Relaxed surfaces of ScVC2 (R-3m)

Miller indices refer to the conventional cell with roughly a = 3.1 Å, c = 15.3 Å. A slab's termination, or an adsorbate's site, needn't be the most stable one. Unless it was free, the lattice is the bulk crystal's, which may come from another functional.

A (10-14) slab with Cl added as an adsorbate (C16ClSc8V8), relaxed in r2SCAN with the first 16 atoms held:
33
Lattice="6.1281 0 0 0 6.2383 0 0 0 21.62" pbc="T T F"
Sc 1.532 1.717 6.218
Sc 4.596 1.717 6.218
C 0 3.452 6.209
C 3.064 3.452 6.209
C 0 0.034 6.363
C 3.064 0.034 6.363
V 1.532 4.838 6.491
V 4.596 4.838 6.491
C 1.532 4.885 8.393
C 4.596 4.885 8.393
V 0 0.163 8.454
V 3.064 0.163 8.454
C 1.532 1.54 8.521
C 4.596 1.54 8.521
Sc 0 3.193 8.489
Sc 3.064 3.193 8.489
C 0.002 0.185 10.607
C 3.064 0.184 10.604
Sc 1.542 4.776 10.633
V 1.507 1.533 10.693
V 4.576 1.556 10.711
C 0.015 3.081 10.717
C 3.103 3.082 10.723
Sc 4.608 4.782 10.66
V 0.071 3.117 12.624
V 3.119 3.128 12.628
C 1.497 1.741 12.662
C 4.556 1.667 12.736
C 1.487 4.443 12.83
C 4.539 4.513 12.929
Sc 0.006 6.228 13.081
Sc 2.999 6.233 13.071
Cl 1.508 0.086 15.168

A (10-14) slab with Cl added as an adsorbate (C16ClSc8V8), relaxed in r2SCAN with the first 16 atoms held:
33
Lattice="6.1281 0 0 0 6.2383 0 0 0 21.62" pbc="T T F"
Sc 1.532 1.717 6.218
Sc 4.596 1.717 6.218
C 0 3.452 6.209
C 3.064 3.452 6.209
C 0 0.034 6.363
C 3.064 0.034 6.363
V 1.532 4.838 6.491
V 4.596 4.838 6.491
C 1.532 4.885 8.393
C 4.596 4.885 8.393
V 0 0.163 8.454
V 3.064 0.163 8.454
C 1.532 1.54 8.521
C 4.596 1.54 8.521
Sc 0 3.193 8.489
Sc 3.064 3.193 8.489
C 0 0.187 10.574
C 3.064 0.178 10.617
Sc 1.528 4.776 10.649
Sc 4.6 4.776 10.649
V 1.523 1.548 10.704
V 4.605 1.548 10.704
C 0 3.073 10.731
C 3.064 3.084 10.717
V 0 3.113 12.637
V 3.064 3.124 12.632
C 1.546 1.689 12.702
C 4.583 1.689 12.702
C 1.543 4.47 12.889
C 4.585 4.47 12.889
Sc 3.064 6.237 12.99
Sc 0 6.219 13.142
Cl 0 0.177 15.479
